Relaxed structures from a DFT study of these cases:
- the reaction Li* + F* + C2H6(g) → Li(C2H5)* + HF(g) at a top Li atom (originally bonded to 5 F) on LiF(100)
- the reaction Li(C2H5)* → Li vacancy + Li(C2H5)(g) at a top Li atom (originally bonded to 5 F) on LiF(100)
- the reaction Li* + F* → Li vacancy + LiF(g) at a top Li atom (originally bonded to 5 F) on LiF(100)
- the reaction Li* + F* + C2H6(g) → Li vacancy + Li(C2H5)(g) + HF(g) at a top Li atom (originally bonded to 5 F) on LiF(100)
- the etch reaction LiF(s) + C2H6(g) → Li(C2H5)(g) + HF(g) of bulk LiF (Fm-3m)
- the reaction Li* + F* + Zn(C2H5)2(g) → Li(C2H5)* + ZnF(C2H5)(g) at a top Li atom (originally bonded to 5 F) on LiF(100)
- the reaction Li* + F* + Zn(C2H5)2(g) → Li vacancy + Li(C2H5)(g) + ZnF(C2H5)(g) at a top Li atom (originally bonded to 5 F) on LiF(100)
- a top Li atom (originally bonded to 5 F) carrying 1 C2H5 (the surface has 1 F fewer) on LiF(100)

They can include metastable forms and reference structures, such as a clean host or a free molecule. Learned potentials proposed many of the starting structures, and made any amorphous part.

A slab (2 C, 74 F, 5 H and 75 Li atoms), relaxed in r2SCAN+rVV10 with the first 60 atoms held:
156
Lattice="11.5842 0 0 -5.4514 10.2214 0 0 0 27.5" pbc="T T F"
F 0 0 6
F 2.726 0.682 6
F 5.452 1.363 6
F 8.177 2.044 6
F -0.681 2.726 6
F 2.045 3.407 6
F 4.77 4.088 6
F 7.496 4.77 6
F -1.363 5.451 6
F 1.363 6.133 6
F 4.089 6.814 6
F 6.814 7.496 6
F -2.044 8.177 6
F 0.682 8.859 6
F 3.407 9.54 6
Li 7.155 0.34 6.057
Li 9.881 1.022 6.057
Li 1.022 1.703 6.057
Li 3.748 2.385 6.057
Li 6.473 3.066 6.057
Li 9.199 3.748 6.058
Li 0.341 4.429 6.057
Li 3.066 5.111 6.057
Li 5.792 5.792 6.057
Li -3.066 6.473 6.057
Li -0.341 7.155 6.058
Li 2.385 7.836 6.057
Li 5.111 8.518 6.057
Li -3.748 9.199 6.057
Li -1.022 9.881 6.058
Li 0 0 7.998
F 7.155 0.341 8.009
Li 2.725 0.681 7.998
F 9.881 1.022 8.008
Li 5.451 1.363 7.999
F 1.023 1.704 8.008
Li 8.177 2.044 7.998
F 3.748 2.385 8.009
Li -0.682 2.725 7.998
F 6.474 3.067 8.008
Li 2.044 3.407 7.998
F 9.2 3.748 8.008
Li 4.77 4.088 7.998
F 0.341 4.429 8.008
Li 7.495 4.77 7.998
F 3.067 5.111 8.009
Li -1.363 5.451 7.998
F 5.793 5.792 8.008
Li 1.363 6.133 7.998
F -3.066 6.474 8.008
Li 4.088 6.814 7.998
F -0.34 7.155 8.008
Li 6.814 7.495 7.998
F 2.385 7.837 8.009
Li -2.045 8.177 7.998
F 5.111 8.518 8.008
Li 0.681 8.858 7.998
F -3.747 9.199 8.008
Li 3.407 9.54 7.998
F -1.022 9.881 8.008
Li 7.154 0.342 9.993
F 2.722 0.677 9.996
Li 9.882 1.024 9.995
F 5.45 1.364 9.988
Li 1.021 1.704 9.995
F 8.177 2.044 9.989
Li 3.747 2.384 9.995
F -0.68 2.725 9.99
Li 6.474 3.066 9.994
F 2.045 3.407 9.99
Li 9.198 3.748 9.995
F 4.773 4.094 9.997
Li 0.34 4.43 9.995
F 7.494 4.777 9.997
Li 3.065 5.111 9.995
F -1.368 5.455 9.996
Li 5.788 5.785 9.99
F 1.364 6.133 9.99
Li -3.059 6.469 9.992
F 4.096 6.816 9.998
Li -0.34 7.156 9.995
F 6.814 7.495 9.986
Li 2.385 7.835 9.994
F -2.051 8.176 9.997
Li 5.106 8.521 9.991
F 0.681 8.859 9.989
Li -3.742 9.207 9.991
F 3.414 9.536 9.997
Li -1.021 9.881 9.995
F 6.135 10.214 9.998
Li 6.821 7.491 11.902
F 7.156 0.34 11.972
Li 2.725 0.682 11.996
F 9.877 1.02 11.969
Li 5.45 1.363 11.988
F 1.026 1.705 11.972
Li 8.176 2.044 11.984
F 3.746 2.386 11.977
Li -0.682 2.728 11.985
F 6.468 3.063 11.969
Li 2.042 3.407 11.986
F 9.201 3.747 11.969
Li 4.768 4.089 11.993
F 0.339 4.43 11.972
Li 7.497 4.77 12.004
F 3.067 5.107 11.972
Li -1.371 5.456 11.999
F 5.807 5.816 12.01
Li 1.361 6.133 11.986
F -3.091 6.489 12.011
Li 4.09 6.813 12.006
F -0.339 7.154 11.969
F 2.385 7.84 11.969
Li -2.043 8.176 12.004
F 5.14 8.501 12.018
Li 0.682 8.86 11.984
F -3.762 9.175 12.01
Li 3.409 9.539 11.991
F -1.021 9.888 11.968
Li -5.451 10.22 12.005
Li 7.16 0.337 13.928
Li 9.878 1.037 13.923
Li 1.016 1.714 13.926
Li 3.745 2.388 13.933
Li 6.478 3.048 13.922
Li 9.196 3.745 13.924
Li 0.333 4.434 13.929
Li 3.054 5.111 13.926
Li -0.338 7.161 13.923
Li 2.372 7.829 13.923
Li -1.006 9.885 13.923
F -0.014 0.032 13.958
F 2.728 0.69 13.991
F 5.454 1.361 13.98
F 8.18 2.033 13.979
F -0.687 2.735 13.979
F 2.039 3.41 13.983
F 4.763 4.082 13.992
F 7.491 4.722 13.953
F -1.362 5.451 13.984
Li 5.79 5.74 13.981
F 1.353 6.133 13.979
Li -3.051 6.467 14.026
F 4.054 6.811 13.958
F -2.003 8.205 13.953
Li 5.06 8.55 13.997
F 0.693 8.861 13.979
Li -3.708 9.224 13.981
F 3.404 9.542 13.992
C 6.834 7.485 15.23
H 5.85 7.082 15.54
H 6.716 8.54 15.544
H 7.948 5.801 16.121
H -2.741 7.317 16.128
C 7.843 6.885 16.243
H 7.567 7.042 17.292

A slab (2 C, 74 F, 5 H and 75 Li atoms), relaxed in r2SCAN+rVV10 with the first 60 atoms held:
156
Lattice="11.5842 0 0 -5.4514 10.2214 0 0 0 27.5" pbc="T T F"
F 0 0 6
F 2.726 0.682 6
F 5.452 1.363 6
F 8.177 2.044 6
F -0.681 2.726 6
F 2.045 3.407 6
F 4.77 4.088 6
F 7.496 4.77 6
F -1.363 5.451 6
F 1.363 6.133 6
F 4.089 6.814 6
F 6.814 7.496 6
F -2.044 8.177 6
F 0.682 8.859 6
F 3.407 9.54 6
Li 7.155 0.34 6.057
Li 9.881 1.022 6.057
Li 1.022 1.703 6.057
Li 3.748 2.385 6.057
Li 6.473 3.066 6.057
Li 9.199 3.748 6.058
Li 0.341 4.429 6.057
Li 3.066 5.111 6.057
Li 5.792 5.792 6.057
Li -3.066 6.473 6.057
Li -0.341 7.155 6.058
Li 2.385 7.836 6.057
Li 5.111 8.518 6.057
Li -3.748 9.199 6.057
Li -1.022 9.881 6.058
Li 0 0 7.998
F 7.155 0.341 8.009
Li 2.725 0.681 7.998
F 9.881 1.022 8.008
Li 5.451 1.363 7.999
F 1.023 1.704 8.008
Li 8.177 2.044 7.998
F 3.748 2.385 8.009
Li -0.682 2.725 7.998
F 6.474 3.067 8.008
Li 2.044 3.407 7.998
F 9.2 3.748 8.008
Li 4.77 4.088 7.998
F 0.341 4.429 8.008
Li 7.495 4.77 7.998
F 3.067 5.111 8.009
Li -1.363 5.451 7.998
F 5.793 5.792 8.008
Li 1.363 6.133 7.998
F -3.066 6.474 8.008
Li 4.088 6.814 7.998
F -0.34 7.155 8.008
Li 6.814 7.495 7.998
F 2.385 7.837 8.009
Li -2.045 8.177 7.998
F 5.111 8.518 8.008
Li 0.681 8.858 7.998
F -3.747 9.199 8.008
Li 3.407 9.54 7.998
F -1.022 9.881 8.008
F 0.001 -0.001 9.99
Li 7.154 0.341 9.995
F 2.728 0.687 9.997
Li 9.88 1.023 9.995
F 5.45 1.369 9.996
Li 1.021 1.703 9.995
F 8.171 2.048 9.996
Li 3.744 2.377 9.991
F -0.68 2.726 9.99
Li 6.481 3.062 9.992
F 2.052 3.409 9.998
Li 9.199 3.748 9.995
F 4.77 4.089 9.986
Li 0.341 4.428 9.995
F 7.489 4.769 9.997
Li 3.061 5.114 9.992
F -1.363 5.452 9.989
Li 5.797 5.799 9.991
F 1.37 6.129 9.997
Li -3.066 6.474 9.994
F 4.091 6.807 9.997
Li -0.341 7.155 9.993
F 6.811 7.491 9.996
Li 2.387 7.837 9.994
F -2.046 8.178 9.988
Li 5.111 8.518 9.995
F 0.681 8.859 9.989
Li -3.748 9.2 9.996
F 3.408 9.539 9.99
Li -1.022 9.88 9.995
Li 4.778 4.085 11.9
Li -0.001 0 11.989
F 7.157 0.34 11.969
Li 2.725 0.682 11.996
F 9.88 1.023 11.972
Li 5.454 1.363 12.005
F 1.023 1.701 11.972
Li 8.17 2.049 12
F 3.762 2.408 12.009
Li -0.683 2.724 11.985
F 6.449 3.081 12.011
Li 2.045 3.406 12.004
F 9.201 3.747 11.968
F 0.341 4.433 11.969
Li 7.497 4.768 12.004
F 3.096 5.094 12.017
Li -1.363 5.453 11.983
F 5.779 5.769 12.009
Li 1.364 6.133 11.994
F -3.066 6.481 11.969
Li 4.09 6.814 12.006
F -0.34 7.155 11.971
Li 6.813 7.495 11.998
F 2.382 7.835 11.969
Li -2.046 8.178 11.984
F 5.114 8.519 11.972
Li 0.68 8.858 11.984
F -3.749 9.2 11.977
Li 3.408 9.542 11.984
F -1.028 9.877 11.968
Li 7.153 0.336 13.924
Li 9.873 1.027 13.93
Li 1.01 1.704 13.927
Li 9.202 3.753 13.925
Li 0.328 4.424 13.924
Li -3.048 6.478 13.923
Li -0.337 7.154 13.929
Li 2.384 7.851 13.924
Li 5.104 8.529 13.927
Li -3.751 9.201 13.934
Li -1.019 9.864 13.924
F 11.579 0.003 13.983
F 2.719 0.675 13.992
F 5.446 1.315 13.951
F 8.179 2.043 13.984
Li 3.746 2.336 13.981
F -0.691 2.726 13.979
Li 6.488 3.058 14.027
F 2.011 3.405 13.958
F 7.537 4.797 13.953
Li 3.016 5.142 13.996
F -1.352 5.454 13.98
Li 5.835 5.815 13.984
F 1.359 6.136 13.991
F 4.074 6.846 13.958
F 6.817 7.505 13.991
F -2.041 8.176 13.982
F 0.684 8.848 13.979
F 3.403 9.548 13.98
C 4.79 4.079 15.229
H 3.804 3.684 15.54
H 4.679 5.135 15.542
H 5.889 2.387 16.123
H 6.798 3.895 16.125
C 5.794 3.473 16.243
H 5.522 3.636 17.292

A slab (2 C, 74 F, 5 H and 75 Li atoms), relaxed in r2SCAN+rVV10 with the first 60 atoms held:
156
Lattice="11.5842 0 0 -5.4514 10.2214 0 0 0 27.5" pbc="T T F"
F 0 0 6
F 2.726 0.682 6
F 5.452 1.363 6
F 8.177 2.044 6
F -0.681 2.726 6
F 2.045 3.407 6
F 4.77 4.088 6
F 7.496 4.77 6
F -1.363 5.451 6
F 1.363 6.133 6
F 4.089 6.814 6
F 6.814 7.496 6
F -2.044 8.177 6
F 0.682 8.859 6
F 3.407 9.54 6
Li 7.155 0.34 6.057
Li 9.881 1.022 6.057
Li 1.022 1.703 6.057
Li 3.748 2.385 6.057
Li 6.473 3.066 6.057
Li 9.199 3.748 6.058
Li 0.341 4.429 6.057
Li 3.066 5.111 6.057
Li 5.792 5.792 6.057
Li -3.066 6.473 6.057
Li -0.341 7.155 6.058
Li 2.385 7.836 6.057
Li 5.111 8.518 6.057
Li -3.748 9.199 6.057
Li -1.022 9.881 6.058
Li 0 0 7.998
F 7.155 0.341 8.009
Li 2.725 0.681 7.998
F 9.881 1.022 8.008
Li 5.451 1.363 7.999
F 1.023 1.704 8.008
Li 8.177 2.044 7.998
F 3.748 2.385 8.009
Li -0.682 2.725 7.998
F 6.474 3.067 8.008
Li 2.044 3.407 7.998
F 9.2 3.748 8.008
Li 4.77 4.088 7.998
F 0.341 4.429 8.008
Li 7.495 4.77 7.998
F 3.067 5.111 8.009
Li -1.363 5.451 7.998
F 5.793 5.792 8.008
Li 1.363 6.133 7.998
F -3.066 6.474 8.008
Li 4.088 6.814 7.998
F -0.34 7.155 8.008
Li 6.814 7.495 7.998
F 2.385 7.837 8.009
Li -2.045 8.177 7.998
F 5.111 8.518 8.008
Li 0.681 8.858 7.998
F -3.747 9.199 8.008
Li 3.407 9.54 7.998
F -1.022 9.881 8.008
Li 7.154 0.342 9.993
F 2.722 0.676 9.998
Li 9.883 1.023 9.995
F 5.45 1.364 9.989
Li 1.022 1.704 9.995
F 8.177 2.044 9.989
Li 3.749 2.386 9.997
F -0.679 2.725 9.989
Li 6.473 3.066 9.995
F 2.046 3.407 9.99
Li 9.198 3.747 9.995
F 4.774 4.094 9.997
Li 0.341 4.43 9.993
F 7.494 4.776 9.997
Li 3.066 5.111 9.995
F -1.368 5.455 9.996
Li 5.787 5.784 9.992
F 1.363 6.133 9.989
Li -3.061 6.469 9.991
F 4.095 6.816 9.997
Li -0.341 7.157 9.994
F 6.814 7.495 9.986
Li 2.385 7.835 9.994
F -2.052 8.176 9.998
Li 5.104 8.521 9.99
F 0.68 8.86 9.989
Li -3.743 9.206 9.991
F 3.413 9.537 9.996
Li -1.021 9.882 9.996
F -5.448 10.214 9.998
Li 6.809 7.488 11.902
F 7.156 0.34 11.972
Li 2.727 0.684 11.996
F 9.88 1.02 11.97
Li 5.452 1.365 11.99
F 1.028 1.706 11.971
Li 8.178 2.043 11.984
F 3.748 2.386 11.978
Li -0.679 2.726 11.983
F 6.472 3.064 11.971
Li 2.046 3.409 11.985
F 9.205 3.747 11.967
Li 4.773 4.096 12.002
F 0.34 4.43 11.972
Li 7.492 4.768 12.004
F 3.066 5.108 11.971
Li -1.365 5.452 11.991
F 5.806 5.815 12.012
Li 1.362 6.134 11.986
F -3.092 6.488 12.009
Li 4.089 6.81 12.005
F -0.342 7.153 11.969
F 2.381 7.841 11.967
Li -2.046 8.178 12.005
F 5.136 8.502 12.009
Li 0.681 8.861 11.983
F -3.764 9.173 12.019
Li 3.41 9.538 11.992
F -1.023 9.887 11.971
Li -5.45 10.219 12.005
Li 7.162 0.339 13.928
Li 9.883 1.028 13.924
Li 1.018 1.722 13.925
Li 3.752 2.393 13.935
Li 6.481 3.059 13.925
Li 9.203 3.734 13.922
Li 0.338 4.434 13.928
Li 3.057 5.113 13.926
Li -0.337 7.161 13.924
Li 2.371 7.832 13.922
Li -1.004 9.885 13.926
F 0.002 0.035 13.958
F 2.732 0.693 13.994
F 5.457 1.362 13.981
F 8.183 2.033 13.979
F -0.683 2.734 13.979
F 2.041 3.412 13.983
F 4.767 4.083 13.987
F 7.52 4.729 13.953
F -1.36 5.451 13.988
Li 5.782 5.776 14.028
F 1.35 6.133 13.978
Li -3.044 6.429 13.978
F 4.039 6.815 13.952
F -2.014 8.195 13.957
Li 5.066 8.517 13.983
F 0.69 8.861 13.979
Li -3.715 9.255 13.996
F 3.407 9.542 13.989
C 6.804 7.476 15.23
H -3.722 7.572 15.539
H 6.422 8.467 15.543
H 6.586 5.466 16.116
H 5.099 6.409 16.136
C 6.187 6.479 16.244
H 6.368 6.741 17.293

A slab (2 C, 74 F, 5 H and 75 Li atoms), relaxed in r2SCAN+rVV10 with the first 60 atoms held:
156
Lattice="11.5842 0 0 -5.4514 10.2214 0 0 0 27.5" pbc="T T F"
F 0 0 6
F 2.726 0.682 6
F 5.452 1.363 6
F 8.177 2.044 6
F -0.681 2.726 6
F 2.045 3.407 6
F 4.77 4.088 6
F 7.496 4.77 6
F -1.363 5.451 6
F 1.363 6.133 6
F 4.089 6.814 6
F 6.814 7.496 6
F -2.044 8.177 6
F 0.682 8.859 6
F 3.407 9.54 6
Li 7.155 0.34 6.057
Li 9.881 1.022 6.057
Li 1.022 1.703 6.057
Li 3.748 2.385 6.057
Li 6.473 3.066 6.057
Li 9.199 3.748 6.058
Li 0.341 4.429 6.057
Li 3.066 5.111 6.057
Li 5.792 5.792 6.057
Li -3.066 6.473 6.057
Li -0.341 7.155 6.058
Li 2.385 7.836 6.057
Li 5.111 8.518 6.057
Li -3.748 9.199 6.057
Li -1.022 9.881 6.058
Li 0 0 7.998
F 7.155 0.341 8.009
Li 2.725 0.681 7.998
F 9.881 1.022 8.008
Li 5.451 1.363 7.999
F 1.023 1.704 8.008
Li 8.177 2.044 7.998
F 3.748 2.385 8.009
Li -0.682 2.725 7.998
F 6.474 3.067 8.008
Li 2.044 3.407 7.998
F 9.2 3.748 8.008
Li 4.77 4.088 7.998
F 0.341 4.429 8.008
Li 7.495 4.77 7.998
F 3.067 5.111 8.009
Li -1.363 5.451 7.998
F 5.793 5.792 8.008
Li 1.363 6.133 7.998
F -3.066 6.474 8.008
Li 4.088 6.814 7.998
F -0.34 7.155 8.008
Li 6.814 7.495 7.998
F 2.385 7.837 8.009
Li -2.045 8.177 7.998
F 5.111 8.518 8.008
Li 0.681 8.858 7.998
F -3.747 9.199 8.008
Li 3.407 9.54 7.998
F -1.022 9.881 8.008
Li 7.154 0.34 9.995
F 2.73 0.687 9.997
Li 9.881 1.022 9.993
F 5.45 1.37 9.999
Li 1.022 1.703 9.995
F 8.171 2.048 9.997
Li 3.743 2.378 9.992
F -0.681 2.725 9.989
Li 6.479 3.063 9.992
F 2.051 3.408 9.998
Li 9.2 3.749 9.995
F 4.77 4.088 9.985
Li 0.341 4.429 9.995
F 7.488 4.768 9.999
Li 3.059 5.115 9.993
F -1.364 5.452 9.99
Li 5.796 5.8 9.991
F 1.369 6.129 9.996
Li -3.065 6.473 9.995
F 4.091 6.808 9.998
Li -0.339 7.154 9.995
F 6.812 7.49 9.997
Li 2.385 7.837 9.995
F -2.045 8.178 9.99
Li 5.111 8.518 9.994
F 0.681 8.859 9.99
Li -3.747 9.199 9.996
F 3.408 9.54 9.989
Li -1.021 9.88 9.996
F -5.449 10.22 9.989
Li 4.763 4.092 11.897
Li 0.002 -0.001 11.984
F 7.159 0.343 11.97
Li 2.727 0.682 11.997
F 9.88 1.022 11.972
Li 5.451 1.363 12.004
F 1.022 1.696 11.968
Li 8.176 2.045 11.994
F 3.763 2.409 12.009
Li -0.681 2.724 11.985
F 6.446 3.084 12.016
Li 2.044 3.409 12.003
F 9.2 3.744 11.97
F 0.34 4.431 11.969
Li 7.495 4.77 12.004
F 3.091 5.096 12.009
Li -1.361 5.452 11.985
F 5.777 5.768 12.009
Li 1.371 6.128 12.001
F -3.068 6.476 11.972
Li 4.086 6.814 12.003
F -0.34 7.154 11.973
Li 6.815 7.496 11.995
F 2.383 7.836 11.969
Li -2.043 8.176 11.989
F 5.117 8.521 11.968
Li 0.681 8.856 11.986
F -3.746 9.199 11.977
Li 3.409 9.54 11.984
F -1.025 9.88 11.972
Li 7.157 0.327 13.924
Li 9.878 1.024 13.93
Li 1.006 1.698 13.923
Li 9.213 3.753 13.924
Li 0.34 4.425 13.925
Li -3.055 6.472 13.927
Li -0.334 7.151 13.93
Li 2.388 7.839 13.925
Li 5.107 8.535 13.924
Li -3.745 9.198 13.935
Li -1.016 9.87 13.928
F 11.582 0.002 13.982
F 2.724 0.672 13.992
F 5.465 1.331 13.959
F 8.181 2.041 13.992
Li 3.708 2.362 13.986
F -0.691 2.723 13.979
Li 6.524 3.038 13.998
F 2.005 3.38 13.953
F 7.529 4.772 13.958
Li 3.055 5.115 14.03
F -1.354 5.451 13.979
Li 5.792 5.845 13.979
F 1.362 6.133 13.985
F 4.094 6.86 13.956
F 6.821 7.503 13.991
F -2.039 8.174 13.983
F 0.686 8.85 13.98
F 3.405 9.55 13.979
C 4.756 4.106 15.231
H 4.907 3.055 15.544
H 5.727 4.539 15.537
H 3.565 5.749 16.103
H 2.755 4.187 16.156
C 3.732 4.675 16.246
H 4.032 4.558 17.293

A molecule (2 C, 5 H and 1 Li atoms), relaxed in r2SCAN+rVV10:
8
pbc="F F F"
Li -0.277 1.191 2.024
C 0.187 -0.191 0.675
C -0.15 0.075 -0.801
H 1.265 -0.404 0.748
H -0.283 -1.142 0.969
H 0.339 0.98 -1.177
H 0.143 -0.736 -1.485
H -1.224 0.227 -0.954
